Relaxed structures from a DFT study of Ta at the Σ5 (210)[001] symmetric tilt grain boundary in bcc Mo

They can include metastable forms and reference structures, such as a clean host or a free molecule. Learned potentials proposed many of the starting structures, and made any amorphous part.

A periodic cell (Mo145Ta), relaxed in r2SCAN with the first 21 atoms held:
146
Lattice="12.6031 0 0 0 7.0453 0 0 0 26.1918" pbc="T T T"
Mo 9.452 1.679 0
Mo 4.401 1.765 0.131
Mo 6.965 1.769 0.29
Mo 2.405 4.184 1.033
Mo 5.536 4.225 1.046
Mo 8.645 4.182 1.039
Mo 11.814 4.15 1.012
Mo 0.781 6.439 1.406
Mo 10.29 6.401 1.434
Mo 7.126 6.347 1.508
Mo 3.927 6.376 1.476
Mo 11.779 6.347 24.684
Mo 2.375 6.376 24.716
Mo 5.52 6.439 24.786
Mo 8.614 6.401 24.758
Mo 0.765 4.225 25.146
Mo 3.897 4.184 25.158
Mo 7.091 4.15 25.18
Mo 10.26 4.182 25.152
Mo 11.94 1.769 25.902
Mo 1.901 1.765 26.061
Mo 11.82 1.423 2.28
Mo 2.425 1.411 2.37
Mo 5.533 1.389 2.478
Mo 8.668 1.395 2.451
Mo 0.813 3.531 3.035
Mo 10.247 3.53 3.045
Mo 3.974 3.537 3.063
Mo 7.098 3.528 3.08
Mo 2.373 5.668 3.704
Mo 5.53 5.656 3.728
Mo 8.692 5.658 3.722
Mo 11.838 5.673 3.675
Mo 0.801 0.7 4.414
Mo 3.944 0.697 4.437
Mo 10.274 0.695 4.429
Mo 7.111 0.695 4.451
Mo 2.37 2.837 5.144
Mo 11.834 2.838 5.132
Mo 5.527 2.84 5.173
Mo 8.691 2.835 5.165
Mo 0.801 4.939 5.822
Mo 3.946 4.945 5.836
Mo 7.113 4.945 5.844
Mo 10.268 4.939 5.827
Mo 2.361 0.006 6.545
Mo 5.525 0.006 6.549
Mo 11.837 0.006 6.541
Mo 8.704 0.005 6.553
Mo 0.799 2.117 7.25
Mo 3.945 2.11 7.254
Mo 7.111 2.108 7.255
Mo 10.266 2.115 7.253
Mo 2.377 4.221 7.935
Mo 5.53 4.218 7.923
Mo 8.688 4.22 7.935
Mo 11.835 4.222 7.963
Mo 7.106 6.359 8.65
Mo 0.805 6.359 8.655
Mo 3.949 6.357 8.652
Mo 10.261 6.362 8.653
Mo 2.373 1.396 9.381
Mo 5.526 1.402 9.373
Mo 8.685 1.401 9.38
Mo 11.834 1.378 9.414
Mo 0.819 3.505 10.034
Mo 3.97 3.52 10.027
Mo 7.085 3.525 10.021
Mo 10.232 3.51 10.033
Mo 5.528 5.667 10.621
Mo 2.413 5.655 10.697
Mo 8.663 5.66 10.662
Ta 11.832 5.637 10.838
Mo 3.926 0.684 11.626
Mo 7.113 0.7 11.61
Mo 0.8 0.67 11.68
Mo 10.254 0.684 11.669
Mo 5.527 2.834 12.06
Mo 2.409 2.875 12.063
Mo 8.629 2.872 12.066
Mo 11.811 2.913 12.079
Mo 6.904 5.297 12.846
Mo 4.318 5.301 12.939
Mo 9.388 5.345 13.119
Mo 1.829 5.301 13.182
Mo 11.884 5.269 13.457
Mo 0.764 2.833 14.143
Mo 3.906 2.881 14.134
Mo 7.091 2.905 14.126
Mo 10.256 2.855 14.143
Mo 5.513 0.61 14.517
Mo 2.384 0.673 14.55
Mo 8.611 0.662 14.543
Mo 11.785 0.713 14.596
Mo 7.099 5.636 15.405
Mo 3.878 5.641 15.456
Mo 0.777 5.668 15.574
Mo 10.227 5.666 15.561
Mo 5.493 3.523 16.146
Mo 2.33 3.517 16.161
Mo 8.66 3.522 16.156
Mo 11.804 3.527 16.185
Mo 0.773 1.401 16.822
Mo 3.929 1.386 16.8
Mo 7.066 1.385 16.788
Mo 10.215 1.4 16.823
Mo 2.361 6.359 17.535
Mo 5.5 6.354 17.521
Mo 8.63 6.359 17.536
Mo 11.796 6.362 17.55
Mo 3.93 4.218 18.244
Mo 7.069 4.219 18.243
Mo 0.776 4.216 18.268
Mo 10.215 4.22 18.267
Mo 2.356 2.11 18.935
Mo 5.499 2.115 18.934
Mo 8.636 2.114 18.935
Mo 11.793 2.11 18.944
Mo 0.78 0.006 19.645
Mo 3.936 0.005 19.644
Mo 7.063 0.006 19.652
Mo 10.203 0.006 19.65
Mo 2.357 4.945 20.355
Mo 5.5 4.941 20.364
Mo 8.636 4.942 20.363
Mo 11.794 4.947 20.351
Mo 0.772 2.839 21.021
Mo 3.926 2.836 21.045
Mo 10.211 2.837 21.034
Mo 7.065 2.837 21.063
Mo 11.793 0.695 21.741
Mo 2.357 0.698 21.752
Mo 5.499 0.701 21.775
Mo 8.629 0.697 21.765
Mo 0.774 5.657 22.465
Mo 3.928 5.669 22.489
Mo 7.065 5.675 22.516
Mo 10.214 5.659 22.477
Mo 2.332 3.536 23.128
Mo 8.659 3.532 23.145
Mo 11.81 3.528 23.111
Mo 5.491 3.534 23.154
Mo 0.769 1.387 23.716
Mo 10.235 1.398 23.743
Mo 3.875 1.409 23.821
Mo 7.079 1.424 23.914

A slab (Mo145Ta), relaxed in r2SCAN with the first 21 atoms held:
146
Lattice="12.6031 0 0 0 7.0453 0 0 0 38.36" pbc="T T F"
Mo 2.376 6.385 17.696
Mo 5.518 6.445 17.735
Mo 8.611 6.407 17.716
Mo 11.773 6.369 17.674
Mo 0.765 4.234 18.107
Mo 3.894 4.19 18.112
Mo 7.087 4.167 18.13
Mo 10.257 4.192 18.113
Mo 11.947 1.785 18.876
Mo 1.913 1.766 19.008
Mo 9.458 1.677 19.153
Mo 4.397 1.759 19.28
Mo 6.964 1.787 19.431
Mo 2.398 4.194 20.187
Mo 5.528 4.236 20.19
Mo 8.638 4.195 20.188
Mo 11.805 4.174 20.171
Mo 0.776 6.447 20.563
Mo 3.915 6.391 20.597
Mo 7.118 6.372 20.633
Mo 10.282 6.41 20.575
Mo 5.481 4.868 6.5
Mo 8.65 4.865 6.497
Mo 0.767 2.697 7.139
Mo 3.972 2.87 7.113
Mo 7.067 2.874 7.06
Mo 10.162 2.873 7.109
Mo 2.328 0.796 7.702
Mo 5.485 0.791 7.721
Mo 8.65 0.79 7.716
Mo 11.809 0.798 7.699
Mo 7.067 5.643 8.32
Mo 3.933 5.662 8.335
Mo 10.202 5.663 8.33
Mo 0.767 5.754 8.419
Mo 2.341 3.557 9.048
Mo 11.796 3.558 9.044
Mo 5.493 3.535 9.12
Mo 8.641 3.534 9.116
Mo 0.767 1.432 9.794
Mo 3.904 1.42 9.778
Mo 7.067 1.402 9.782
Mo 10.232 1.421 9.771
Mo 2.331 6.353 10.459
Mo 5.479 6.354 10.503
Mo 8.655 6.354 10.497
Mo 11.806 6.354 10.455
Mo 0.767 4.244 11.176
Mo 3.911 4.252 11.189
Mo 7.066 4.254 11.216
Mo 10.224 4.253 11.18
Mo 2.346 2.132 11.891
Mo 5.497 2.132 11.914
Mo 8.636 2.131 11.91
Mo 11.791 2.131 11.885
Mo 0.77 0.021 12.575
Mo 3.926 0.024 12.603
Mo 7.065 0.03 12.628
Mo 10.208 0.023 12.59
Mo 2.346 4.967 13.305
Mo 5.496 4.957 13.329
Mo 8.637 4.958 13.322
Mo 11.792 4.967 13.295
Mo 0.768 2.86 13.96
Mo 3.92 2.857 13.999
Mo 7.066 2.853 14.026
Mo 10.214 2.859 13.978
Mo 2.351 0.715 14.714
Mo 5.495 0.713 14.736
Mo 8.632 0.71 14.724
Mo 11.792 0.715 14.699
Mo 0.769 5.677 15.411
Mo 3.923 5.683 15.441
Mo 10.214 5.677 15.427
Mo 7.065 5.687 15.47
Mo 5.485 3.546 16.11
Mo 8.659 3.548 16.102
Mo 2.324 3.556 16.085
Mo 11.808 3.552 16.071
Mo 0.764 1.408 16.666
Mo 10.239 1.413 16.7
Mo 3.874 1.422 16.77
Mo 7.082 1.433 16.865
Mo 11.807 1.436 21.443
Mo 2.418 1.424 21.523
Mo 5.528 1.411 21.633
Mo 8.655 1.416 21.605
Mo 0.802 3.545 22.181
Mo 3.967 3.56 22.215
Mo 7.088 3.552 22.227
Mo 10.234 3.555 22.198
Mo 11.828 5.689 22.835
Mo 2.368 5.684 22.859
Mo 5.522 5.679 22.886
Mo 8.679 5.681 22.875
Mo 0.794 0.713 23.562
Mo 3.939 0.715 23.583
Mo 7.101 0.719 23.606
Mo 10.262 0.712 23.57
Mo 2.369 2.857 24.295
Mo 5.522 2.866 24.341
Mo 8.678 2.862 24.326
Mo 11.828 2.855 24.277
Mo 0.794 4.955 24.958
Mo 3.94 4.968 24.998
Mo 7.1 4.966 24.994
Mo 10.257 4.963 24.987
Mo 2.363 0.034 25.694
Mo 5.519 0.029 25.724
Mo 8.682 0.028 25.716
Mo 11.831 0.034 25.679
Mo 0.796 2.137 26.383
Mo 3.944 2.127 26.401
Mo 7.1 2.138 26.42
Mo 10.252 2.126 26.395
Mo 2.382 4.264 27.088
Mo 5.531 4.256 27.126
Mo 8.668 4.255 27.12
Mo 11.813 4.263 27.081
Mo 0.795 6.356 27.776
Mo 3.958 6.362 27.837
Mo 7.099 6.351 27.825
Mo 10.239 6.36 27.829
Mo 2.388 1.399 28.538
Mo 5.537 1.428 28.539
Mo 8.662 1.427 28.534
Mo 11.808 1.398 28.532
Ta 0.796 3.541 29.193
Mo 3.954 3.532 29.202
Mo 10.242 3.532 29.197
Mo 7.098 3.577 29.248
Mo 2.388 5.666 29.994
Mo 5.531 5.702 29.964
Mo 8.665 5.701 29.96
Mo 11.809 5.664 29.99
Mo 0.797 0.769 30.593
Mo 3.962 0.81 30.621
Mo 7.098 0.772 30.573
Mo 10.235 0.809 30.614
Mo 5.476 2.882 31.199
Mo 8.721 2.882 31.196
Mo 2.368 2.887 31.304
Mo 11.828 2.885 31.302
Mo 3.926 4.876 31.821
Mo 10.271 4.876 31.817
Mo 0.794 4.803 31.869

A slab (Mo145Ta), relaxed in r2SCAN with the first 21 atoms held:
146
Lattice="12.6031 0 0 0 7.0453 0 0 0 38.36" pbc="T T F"
Mo 2.376 6.385 17.696
Mo 5.518 6.445 17.735
Mo 8.611 6.407 17.716
Mo 11.773 6.369 17.674
Mo 0.765 4.234 18.107
Mo 3.894 4.19 18.112
Mo 7.087 4.167 18.13
Mo 10.257 4.192 18.113
Mo 11.947 1.785 18.876
Mo 1.913 1.766 19.008
Mo 9.458 1.677 19.153
Mo 4.397 1.759 19.28
Mo 6.964 1.787 19.431
Mo 2.398 4.194 20.187
Mo 5.528 4.236 20.19
Mo 8.638 4.195 20.188
Mo 11.805 4.174 20.171
Mo 0.776 6.447 20.563
Mo 3.915 6.391 20.597
Mo 7.118 6.372 20.633
Mo 10.282 6.41 20.575
Mo 5.482 4.865 6.501
Mo 8.651 4.862 6.497
Mo 0.768 2.694 7.139
Mo 3.972 2.867 7.113
Mo 7.068 2.871 7.06
Mo 10.162 2.869 7.109
Mo 2.329 0.794 7.703
Mo 5.486 0.788 7.721
Mo 8.65 0.787 7.717
Mo 11.81 0.795 7.7
Mo 7.067 5.64 8.32
Mo 3.933 5.659 8.335
Mo 10.203 5.66 8.33
Mo 0.768 5.751 8.42
Mo 2.341 3.554 9.048
Mo 11.796 3.555 9.044
Mo 5.494 3.532 9.12
Mo 8.642 3.531 9.116
Mo 0.768 1.429 9.794
Mo 3.904 1.418 9.778
Mo 7.067 1.399 9.782
Mo 10.232 1.418 9.771
Mo 2.332 6.351 10.46
Mo 5.479 6.351 10.503
Mo 8.656 6.351 10.498
Mo 11.806 6.351 10.455
Mo 0.768 4.241 11.177
Mo 3.912 4.249 11.189
Mo 10.225 4.25 11.18
Mo 7.067 4.252 11.216
Mo 2.347 2.13 11.891
Mo 5.497 2.13 11.915
Mo 8.637 2.129 11.91
Mo 11.792 2.129 11.886
Mo 0.77 0.019 12.575
Mo 3.926 0.022 12.604
Mo 7.066 0.028 12.628
Mo 10.209 0.021 12.59
Mo 2.347 4.965 13.306
Mo 5.496 4.955 13.329
Mo 8.637 4.956 13.322
Mo 11.793 4.965 13.296
Mo 0.768 2.858 13.96
Mo 3.921 2.856 13.999
Mo 7.067 2.851 14.027
Mo 10.214 2.857 13.978
Mo 2.351 0.714 14.714
Mo 5.496 0.712 14.736
Mo 8.633 0.709 14.724
Mo 11.792 0.713 14.699
Mo 0.769 5.676 15.411
Mo 3.923 5.682 15.441
Mo 10.214 5.676 15.427
Mo 7.066 5.686 15.47
Mo 5.486 3.545 16.111
Mo 8.659 3.547 16.102
Mo 2.324 3.555 16.085
Mo 11.808 3.551 16.071
Mo 0.764 1.407 16.666
Mo 10.239 1.412 16.7
Mo 3.874 1.421 16.77
Mo 7.082 1.432 16.866
Mo 11.806 1.437 21.442
Mo 2.416 1.423 21.522
Mo 5.529 1.41 21.632
Mo 8.656 1.415 21.605
Mo 0.802 3.544 22.182
Mo 3.967 3.558 22.213
Mo 7.088 3.552 22.228
Mo 10.234 3.554 22.197
Mo 11.828 5.689 22.834
Mo 2.367 5.683 22.859
Mo 5.521 5.677 22.887
Mo 8.681 5.679 22.875
Mo 0.795 0.713 23.564
Mo 3.94 0.713 23.579
Mo 7.103 0.716 23.604
Mo 10.263 0.713 23.571
Mo 2.37 2.855 24.296
Mo 5.523 2.863 24.339
Mo 8.68 2.859 24.326
Mo 11.828 2.854 24.279
Mo 0.795 4.95 24.964
Mo 3.941 4.969 24.99
Mo 7.098 4.965 24.999
Mo 10.256 4.961 24.983
Mo 2.364 0.03 25.691
Mo 5.521 0.028 25.718
Mo 8.682 0.025 25.716
Mo 11.832 0.029 25.683
Mo 0.792 2.135 26.386
Mo 3.941 2.124 26.397
Mo 7.105 2.134 26.418
Mo 10.257 2.126 26.398
Mo 2.362 4.26 27.089
Mo 5.544 4.263 27.109
Mo 8.677 4.252 27.119
Mo 11.822 4.251 27.096
Mo 0.795 6.357 27.778
Mo 3.957 6.357 27.83
Mo 7.102 6.354 27.829
Mo 10.241 6.353 27.824
Mo 2.359 1.391 28.533
Mo 5.548 1.41 28.532
Mo 8.671 1.426 28.534
Mo 11.818 1.407 28.536
Mo 0.793 3.533 29.187
Ta 3.951 3.532 29.203
Mo 10.248 3.53 29.196
Mo 7.103 3.568 29.256
Mo 2.365 5.664 29.987
Mo 5.533 5.699 29.974
Mo 8.675 5.697 29.953
Mo 11.819 5.654 29.974
Mo 0.799 0.769 30.585
Mo 3.971 0.799 30.635
Mo 7.096 0.779 30.587
Mo 10.23 0.803 30.605
Mo 5.513 2.835 31.233
Mo 8.727 2.875 31.203
Mo 2.343 2.873 31.296
Mo 11.841 2.887 31.274
Mo 3.903 4.906 31.81
Mo 10.288 4.894 31.803
Mo 0.795 4.774 31.867

A slab (Mo145Ta), relaxed in r2SCAN with the first 21 atoms held:
146
Lattice="12.6031 0 0 0 7.0453 0 0 0 38.36" pbc="T T F"
Mo 2.376 6.385 17.696
Mo 5.518 6.445 17.735
Mo 8.611 6.407 17.716
Mo 11.773 6.369 17.674
Mo 0.765 4.234 18.107
Mo 3.894 4.19 18.112
Mo 7.087 4.167 18.13
Mo 10.257 4.192 18.113
Mo 11.947 1.785 18.876
Mo 1.913 1.766 19.008
Mo 9.458 1.677 19.153
Mo 4.397 1.759 19.28
Mo 6.964 1.787 19.431
Mo 2.398 4.194 20.187
Mo 5.528 4.236 20.19
Mo 8.638 4.195 20.188
Mo 11.805 4.174 20.171
Mo 0.776 6.447 20.563
Mo 3.915 6.391 20.597
Mo 7.118 6.372 20.633
Mo 10.282 6.41 20.575
Mo 8.713 4.799 6.448
Mo 5.421 4.801 6.451
Mo 7.068 2.874 7.04
Mo 0.768 2.698 7.139
Mo 3.965 2.878 7.099
Mo 10.17 2.881 7.095
Mo 2.324 0.788 7.703
Mo 5.464 0.799 7.703
Mo 8.673 0.798 7.698
Mo 11.815 0.79 7.7
Ta 7.068 5.649 8.315
Mo 3.932 5.657 8.323
Mo 10.205 5.659 8.318
Mo 0.768 5.756 8.419
Mo 11.802 3.555 9.046
Mo 5.484 3.525 9.12
Mo 8.652 3.524 9.116
Mo 2.336 3.554 9.05
Mo 0.768 1.433 9.794
Mo 3.904 1.423 9.772
Mo 7.068 1.406 9.773
Mo 10.233 1.424 9.765
Mo 2.33 6.352 10.462
Mo 5.473 6.358 10.51
Mo 8.663 6.358 10.504
Mo 11.808 6.352 10.458
Mo 0.768 4.245 11.175
Mo 3.909 4.252 11.19
Mo 7.067 4.254 11.213
Mo 10.228 4.253 11.18
Mo 2.348 2.132 11.891
Mo 5.498 2.132 11.917
Mo 8.636 2.131 11.912
Mo 11.791 2.131 11.886
Mo 0.77 0.021 12.574
Mo 3.927 0.026 12.599
Mo 7.066 0.031 12.626
Mo 10.208 0.025 12.586
Mo 2.347 4.966 13.306
Mo 5.497 4.955 13.329
Mo 8.637 4.957 13.322
Mo 11.793 4.966 13.296
Mo 0.768 2.861 13.958
Mo 3.921 2.858 13.998
Mo 7.067 2.852 14.025
Mo 10.214 2.859 13.977
Mo 2.351 0.715 14.715
Mo 5.496 0.712 14.736
Mo 8.633 0.709 14.724
Mo 11.792 0.714 14.7
Mo 0.769 5.677 15.411
Mo 3.924 5.683 15.439
Mo 10.214 5.678 15.425
Mo 7.066 5.687 15.469
Mo 5.486 3.546 16.111
Mo 8.66 3.548 16.102
Mo 2.324 3.557 16.086
Mo 11.808 3.553 16.071
Mo 0.764 1.409 16.665
Mo 10.239 1.413 16.7
Mo 3.874 1.422 16.769
Mo 7.082 1.434 16.865
Mo 11.807 1.437 21.443
Mo 2.417 1.424 21.523
Mo 5.528 1.411 21.633
Mo 8.655 1.416 21.605
Mo 0.802 3.544 22.18
Mo 3.967 3.559 22.212
Mo 7.088 3.552 22.226
Mo 10.234 3.554 22.196
Mo 11.829 5.689 22.835
Mo 2.368 5.685 22.859
Mo 5.521 5.679 22.887
Mo 8.68 5.681 22.877
Mo 0.795 0.714 23.564
Mo 3.939 0.715 23.582
Mo 7.102 0.717 23.604
Mo 10.263 0.712 23.569
Mo 2.37 2.859 24.297
Mo 5.522 2.866 24.341
Mo 8.68 2.862 24.326
Mo 11.828 2.857 24.279
Mo 0.795 4.951 24.959
Mo 3.942 4.967 24.992
Mo 7.101 4.966 24.992
Mo 10.257 4.962 24.981
Mo 2.364 0.033 25.695
Mo 5.521 0.03 25.722
Mo 8.683 0.029 25.714
Mo 11.832 0.033 25.681
Mo 0.797 2.139 26.387
Mo 3.942 2.128 26.401
Mo 7.101 2.136 26.417
Mo 10.257 2.127 26.395
Mo 2.371 4.259 27.099
Mo 5.529 4.259 27.124
Mo 8.672 4.258 27.118
Mo 11.826 4.257 27.092
Mo 0.796 6.352 27.771
Mo 3.958 6.356 27.829
Mo 7.101 6.35 27.823
Mo 10.242 6.355 27.821
Mo 2.376 1.413 28.536
Mo 5.536 1.43 28.535
Mo 8.666 1.429 28.53
Mo 11.823 1.412 28.531
Mo 0.798 3.538 29.182
Mo 3.951 3.532 29.197
Mo 10.249 3.531 29.192
Mo 7.1 3.574 29.246
Mo 2.379 5.661 29.971
Mo 5.527 5.704 29.957
Mo 8.673 5.703 29.953
Mo 11.82 5.66 29.967
Mo 0.798 0.776 30.572
Mo 3.968 0.81 30.61
Mo 7.1 0.772 30.575
Mo 10.231 0.809 30.604
Mo 5.474 2.879 31.192
Mo 8.726 2.878 31.19
Mo 2.352 2.89 31.272
Mo 11.847 2.887 31.269
Mo 3.91 4.898 31.8
Mo 10.29 4.899 31.797
Mo 0.795 4.782 31.854

A slab (Mo145Ta), relaxed in r2SCAN with the first 21 atoms held:
146
Lattice="12.6031 0 0 0 7.0453 0 0 0 38.36" pbc="T T F"
Mo 2.376 6.385 17.696
Mo 5.518 6.445 17.735
Mo 8.611 6.407 17.716
Mo 11.773 6.369 17.674
Mo 0.765 4.234 18.107
Mo 3.894 4.19 18.112
Mo 7.087 4.167 18.13
Mo 10.257 4.192 18.113
Mo 11.947 1.785 18.876
Mo 1.913 1.766 19.008
Mo 9.458 1.677 19.153
Mo 4.397 1.759 19.28
Mo 6.964 1.787 19.431
Mo 2.398 4.194 20.187
Mo 5.528 4.236 20.19
Mo 8.638 4.195 20.188
Mo 11.805 4.174 20.171
Mo 0.776 6.447 20.563
Mo 3.915 6.391 20.597
Mo 7.118 6.372 20.633
Mo 10.282 6.41 20.575
Mo 5.484 4.858 6.494
Mo 8.626 4.888 6.498
Mo 0.806 2.771 7.141
Mo 3.98 2.869 7.112
Mo 7.059 2.875 7.059
Mo 10.142 2.895 7.094
Ta 11.792 0.757 7.611
Mo 2.321 0.794 7.718
Mo 5.487 0.791 7.721
Mo 8.65 0.793 7.708
Mo 7.064 5.644 8.324
Mo 3.937 5.661 8.338
Mo 0.793 5.721 8.414
Mo 10.192 5.654 8.351
Mo 11.8 3.534 9.036
Mo 2.341 3.559 9.046
Mo 5.492 3.536 9.123
Mo 8.64 3.533 9.113
Mo 0.773 1.428 9.797
Mo 3.91 1.418 9.781
Mo 7.062 1.4 9.784
Mo 10.224 1.422 9.775
Mo 11.807 6.356 10.439
Mo 2.334 6.35 10.463
Mo 5.479 6.353 10.506
Mo 8.651 6.35 10.501
Mo 0.766 4.242 11.181
Mo 3.911 4.251 11.193
Mo 7.068 4.252 11.219
Mo 10.226 4.252 11.182
Mo 2.343 2.129 11.885
Mo 5.496 2.129 11.915
Mo 8.639 2.128 11.905
Mo 11.79 2.129 11.886
Mo 0.769 0.016 12.578
Mo 3.926 0.023 12.605
Mo 7.066 0.028 12.629
Mo 10.209 0.021 12.591
Mo 2.345 4.962 13.305
Mo 5.495 4.955 13.329
Mo 8.638 4.954 13.321
Mo 11.792 4.964 13.292
Mo 0.768 2.856 13.959
Mo 3.921 2.856 14.003
Mo 7.068 2.851 14.03
Mo 10.215 2.856 13.976
Mo 2.349 0.714 14.71
Mo 5.495 0.711 14.736
Mo 8.633 0.709 14.721
Mo 11.792 0.712 14.698
Mo 0.769 5.675 15.412
Mo 3.923 5.684 15.443
Mo 10.214 5.675 15.427
Mo 7.065 5.688 15.473
Mo 5.485 3.546 16.11
Mo 8.659 3.546 16.102
Mo 2.324 3.555 16.085
Mo 11.808 3.551 16.07
Mo 0.764 1.407 16.667
Mo 10.238 1.411 16.7
Mo 3.875 1.421 16.773
Mo 7.082 1.433 16.869
Mo 11.807 1.435 21.444
Mo 2.418 1.423 21.523
Mo 5.528 1.409 21.634
Mo 8.655 1.414 21.605
Mo 0.802 3.542 22.18
Mo 7.088 3.549 22.226
Mo 3.968 3.557 22.212
Mo 10.234 3.551 22.196
Mo 11.829 5.687 22.835
Mo 2.368 5.682 22.859
Mo 5.521 5.677 22.888
Mo 8.68 5.678 22.877
Mo 0.795 0.711 23.564
Mo 3.939 0.712 23.582
Mo 7.102 0.714 23.604
Mo 10.263 0.71 23.569
Mo 2.369 2.856 24.297
Mo 5.522 2.863 24.341
Mo 8.68 2.859 24.326
Mo 11.828 2.854 24.279
Mo 0.795 4.948 24.959
Mo 3.942 4.964 24.992
Mo 7.101 4.962 24.993
Mo 10.257 4.959 24.981
Mo 2.364 0.029 25.695
Mo 5.521 0.026 25.722
Mo 8.683 0.025 25.714
Mo 11.832 0.029 25.681
Mo 0.797 2.135 26.387
Mo 3.942 2.124 26.401
Mo 7.101 2.132 26.417
Mo 10.257 2.123 26.395
Mo 2.371 4.255 27.1
Mo 5.529 4.255 27.125
Mo 8.672 4.253 27.118
Mo 11.826 4.253 27.092
Mo 0.796 6.348 27.771
Mo 7.101 6.346 27.824
Mo 3.958 6.352 27.829
Mo 10.241 6.35 27.822
Mo 2.376 1.409 28.536
Mo 5.535 1.426 28.535
Mo 8.666 1.425 28.53
Mo 11.822 1.407 28.531
Mo 0.798 3.533 29.182
Mo 3.951 3.527 29.197
Mo 10.248 3.526 29.192
Mo 7.1 3.569 29.246
Mo 2.378 5.656 29.972
Mo 5.527 5.699 29.957
Mo 8.673 5.698 29.953
Mo 11.82 5.654 29.968
Mo 0.798 0.771 30.572
Mo 3.967 0.804 30.61
Mo 7.1 0.767 30.575
Mo 10.231 0.804 30.605
Mo 5.474 2.873 31.192
Mo 8.726 2.872 31.19
Mo 2.351 2.884 31.272
Mo 11.847 2.882 31.269
Mo 3.91 4.892 31.801
Mo 10.29 4.893 31.797
Mo 0.795 4.777 31.854

A slab (Mo145Ta), relaxed in r2SCAN with the first 21 atoms held:
146
Lattice="12.6031 0 0 0 7.0453 0 0 0 38.36" pbc="T T F"
Mo 2.376 6.385 17.696
Mo 5.518 6.445 17.735
Mo 8.611 6.407 17.716
Mo 11.773 6.369 17.674
Mo 0.765 4.234 18.107
Mo 3.894 4.19 18.112
Mo 7.087 4.167 18.13
Mo 10.257 4.192 18.113
Mo 11.947 1.785 18.876
Mo 1.913 1.766 19.008
Mo 9.458 1.677 19.153
Mo 4.397 1.759 19.28
Mo 6.964 1.787 19.431
Mo 2.398 4.194 20.187
Mo 5.528 4.236 20.19
Mo 8.638 4.195 20.188
Mo 11.805 4.174 20.171
Mo 0.776 6.447 20.563
Mo 3.915 6.391 20.597
Mo 7.118 6.372 20.633
Mo 10.282 6.41 20.575
Mo 5.481 4.867 6.501
Mo 8.65 4.865 6.497
Mo 0.768 2.696 7.139
Mo 3.972 2.869 7.113
Mo 7.067 2.874 7.06
Mo 10.162 2.872 7.109
Mo 2.328 0.796 7.702
Mo 5.486 0.79 7.721
Mo 8.65 0.79 7.717
Mo 11.809 0.797 7.7
Mo 7.067 5.642 8.32
Mo 3.933 5.661 8.335
Mo 10.202 5.662 8.33
Mo 0.767 5.753 8.42
Mo 2.341 3.556 9.048
Mo 11.796 3.558 9.044
Mo 5.494 3.534 9.12
Mo 8.642 3.533 9.116
Mo 0.767 1.431 9.794
Mo 3.904 1.42 9.778
Mo 7.067 1.401 9.782
Mo 10.232 1.42 9.771
Mo 2.331 6.353 10.46
Mo 5.479 6.353 10.503
Mo 8.656 6.353 10.497
Mo 11.806 6.353 10.455
Mo 0.767 4.243 11.176
Mo 3.912 4.251 11.189
Mo 7.067 4.253 11.216
Mo 10.224 4.252 11.18
Mo 2.346 2.131 11.891
Mo 5.497 2.131 11.915
Mo 8.637 2.131 11.91
Mo 11.792 2.13 11.886
Mo 0.77 0.02 12.575
Mo 3.926 0.024 12.603
Mo 7.065 0.029 12.628
Mo 10.208 0.023 12.59
Mo 2.346 4.966 13.306
Mo 5.496 4.956 13.329
Mo 8.637 4.957 13.322
Mo 11.792 4.966 13.296
Mo 0.768 2.859 13.96
Mo 3.921 2.857 13.998
Mo 7.066 2.852 14.026
Mo 10.214 2.859 13.978
Mo 2.351 0.715 14.714
Mo 5.496 0.713 14.736
Mo 8.633 0.71 14.724
Mo 11.792 0.714 14.699
Mo 0.769 5.677 15.411
Mo 3.923 5.683 15.441
Mo 10.214 5.677 15.427
Mo 7.065 5.687 15.47
Mo 5.486 3.546 16.111
Mo 8.659 3.548 16.103
Mo 2.324 3.557 16.085
Mo 11.807 3.552 16.071
Mo 0.764 1.407 16.666
Mo 10.239 1.412 16.7
Mo 3.874 1.422 16.77
Mo 7.082 1.433 16.865
Mo 11.807 1.437 21.447
Mo 2.417 1.424 21.524
Mo 5.528 1.411 21.634
Mo 8.655 1.415 21.607
Mo 0.802 3.545 22.181
Mo 3.967 3.559 22.213
Mo 7.088 3.552 22.224
Mo 10.233 3.553 22.193
Mo 11.828 5.688 22.837
Mo 2.367 5.684 22.861
Mo 5.521 5.678 22.888
Mo 8.68 5.679 22.878
Mo 0.794 0.713 23.563
Mo 3.938 0.714 23.582
Mo 7.101 0.718 23.603
Mo 10.262 0.713 23.567
Mo 2.369 2.858 24.298
Mo 5.52 2.865 24.344
Mo 8.678 2.86 24.327
Mo 11.828 2.857 24.283
Mo 0.794 4.95 24.963
Mo 3.94 4.966 24.995
Mo 7.099 4.966 24.988
Mo 10.256 4.962 24.978
Mo 2.364 0.033 25.698
Mo 5.519 0.028 25.724
Mo 8.681 0.027 25.715
Mo 11.832 0.03 25.683
Mo 0.795 2.136 26.385
Mo 3.939 2.127 26.401
Mo 7.099 2.137 26.416
Mo 10.257 2.127 26.393
Mo 2.37 4.259 27.101
Mo 5.524 4.258 27.128
Mo 8.671 4.255 27.117
Mo 11.828 4.256 27.099
Mo 0.795 6.357 27.773
Mo 3.953 6.361 27.828
Mo 7.098 6.352 27.817
Mo 10.24 6.356 27.819
Mo 5.535 1.43 28.536
Mo 8.665 1.431 28.53
Mo 11.819 1.413 28.532
Mo 2.373 1.42 28.55
Mo 0.789 3.538 29.179
Mo 3.951 3.539 29.196
Mo 10.24 3.533 29.188
Mo 7.103 3.577 29.239
Mo 8.673 5.703 29.948
Mo 2.379 5.642 29.982
Mo 5.527 5.696 29.958
Mo 11.817 5.658 29.973
Mo 0.77 0.756 30.576
Mo 3.987 0.794 30.604
Mo 7.105 0.783 30.57
Mo 10.226 0.817 30.608
Mo 5.476 2.889 31.193
Mo 8.721 2.884 31.195
Mo 11.844 2.887 31.264
Ta 2.36 2.854 31.353
Mo 0.757 4.858 31.848
Mo 10.264 4.897 31.798
Mo 3.958 4.953 31.812
